Relaxed surfaces of Ti2O3 (Immm)

Miller indices refer to the conventional cell with roughly a = 3.0 Å, b = 9.2 Å, c = 3.9 Å. A slab's termination, or an adsorbate's site, needn't be the most stable one. Unless it was free, the lattice is the bulk crystal's, which may come from another functional.

A (130) slab (18 O and 12 Ti atoms), relaxed in r2SCAN:
30
Lattice="3.948 0 0 -1.974 6.3159 0 0 0 25.4276" pbc="T T F"
O 0 1.845 7.251
O 1.974 0.069 7.433
O 1.974 4.174 7.442
Ti 1.974 2.223 7.604
Ti 1.974 6.133 7.574
Ti 1.974 4.07 9.429
Ti 1.974 0.033 9.514
O 1.974 6.183 9.538
O 1.974 2.054 9.555
O 0 4.289 9.699
O 1.974 0.012 11.622
O 1.974 4.08 11.564
Ti 1.974 2.011 11.67
O 0 2.221 11.713
Ti 0 4.332 11.806
Ti 0 6.222 13.621
O 1.974 2.017 13.715
Ti 0 2.227 13.757
O 0 4.225 13.805
O 0 0.158 13.864
O 0 6.264 15.729
O 0 2.184 15.872
Ti 0 4.205 15.914
O 1.974 4.371 15.89
Ti 0 0.168 15.999
Ti 0 2.014 17.824
Ti 1.974 4.421 17.854
O 0 0.064 17.986
O 0 4.169 17.995
O 1.974 2.393 18.177

A (011) slab (12 O and 8 Ti atoms), relaxed in r2SCAN:
20
Lattice="2.958 0 0 1.479 4.9091 0 0 0 27.8385" pbc="T T F"
O 2.958 3.173 7.41
Ti 1.479 2.063 8.077
O 2.958 0.704 8.375
Ti 2.958 4.374 9.012
O 1.479 2.984 9.698
O 1.479 0.062 10.941
Ti 1.479 3.641 11.582
O 2.958 2.383 12.128
Ti 1.479 1.127 12.648
O 1.479 4.686 13.267
O 1.479 1.664 14.571
Ti 2.958 0.314 15.191
O 2.958 3.967 15.71
Ti 1.479 2.709 16.256
O 2.958 1.379 16.898
O 1.479 3.366 18.141
Ti 2.958 1.976 18.826
O 1.479 0.737 19.463
Ti 1.479 4.287 19.762
O 2.958 3.177 20.428

A (150) slab (42 O and 28 Ti atoms), relaxed in r2SCAN:
70
Lattice="3.948 0 0 0 17.3079 0 0 0 25.4546" pbc="T T F"
O 0 7.271 7.613
O 0 13.882 7.571
Ti 1.974 7.435 7.877
O 1.974 9.301 8.002
Ti 0 15.683 8.046
O 1.974 15.942 7.962
O 0 0.391 8.189
Ti 0 9.222 8.526
Ti 1.974 0.649 8.609
O 1.974 2.541 8.893
O 0 11.182 8.976
Ti 0 12.989 9.148
O 0 4.675 9.424
Ti 1.974 4.331 9.491
O 1.974 6.39 9.54
O 1.974 13.303 9.579
Ti 0 6.848 9.699
O 0 15.103 9.902
Ti 1.974 15.31 9.988
O 0 8.697 10.442
O 1.974 17.278 10.435
Ti 1.974 1.977 10.844
Ti 0 10.612 10.931
O 0 2.094 11.051
O 1.974 10.829 11.06
O 0 12.648 11.291
O 1.974 4.008 11.439
Ti 0 4.174 11.494
Ti 1.974 12.862 11.645
O 0 6.155 11.83
O 1.974 14.816 11.984
Ti 0 8.017 12.411
Ti 1.974 16.741 12.401
O 1.974 8.305 12.527
O 0 16.931 12.565
O 1.974 1.447 12.889
O 0 10.074 12.928
Ti 1.974 10.361 13.043
Ti 0 1.638 13.054
O 0 3.563 13.47
O 1.974 12.223 13.624
Ti 0 5.517 13.81
Ti 1.974 14.204 13.961
O 0 14.371 14.016
O 1.974 5.73 14.164
O 0 7.55 14.395
O 1.974 16.284 14.404
Ti 1.974 7.767 14.523
Ti 0 16.402 14.61
O 0 1.101 15.019
O 1.974 9.682 15.013
Ti 0 3.069 15.466
O 1.974 3.276 15.553
Ti 1.974 11.53 15.755
O 0 5.075 15.876
O 0 11.988 15.914
O 1.974 13.704 16.03
Ti 0 14.048 15.964
Ti 1.974 5.39 16.306
O 1.974 7.196 16.478
O 0 15.838 16.562
Ti 0 0.422 16.846
Ti 1.974 9.156 16.929
O 1.974 0.68 17.266
Ti 1.974 2.696 17.408
O 0 2.437 17.492
O 0 9.077 17.452
Ti 0 10.944 17.577
O 1.974 11.107 17.842
O 1.974 4.497 17.884

A (001) slab (18 O and 12 Ti atoms), relaxed in r2SCAN:
30
Lattice="2.958 0 0 0 8.9895 0 0 0 24.57" pbc="T T F"
O 0 0 6.952
O 0 2.624 7.372
O 0 6.365 7.372
Ti 1.479 1.335 7.473
Ti 1.479 7.654 7.473
O 1.479 1.567 9.333
Ti 0 3.131 9.275
O 1.479 4.495 9.259
Ti 0 5.859 9.275
O 1.479 7.422 9.333
Ti 1.479 1.365 11.343
O 0 2.841 11.257
O 0 6.149 11.257
Ti 1.479 7.624 11.343
O 0 0 11.356
Ti 0 3.13 13.227
O 1.479 4.495 13.214
Ti 0 5.86 13.227
O 1.479 1.654 13.313
O 1.479 7.335 13.313
O 0 2.928 15.237
O 0 6.062 15.237
O 0 0 15.311
Ti 1.479 1.364 15.295
Ti 1.479 7.625 15.295
Ti 0 3.159 17.097
Ti 0 5.83 17.097
O 1.479 1.87 17.198
O 1.479 7.119 17.198
O 1.479 4.495 17.618
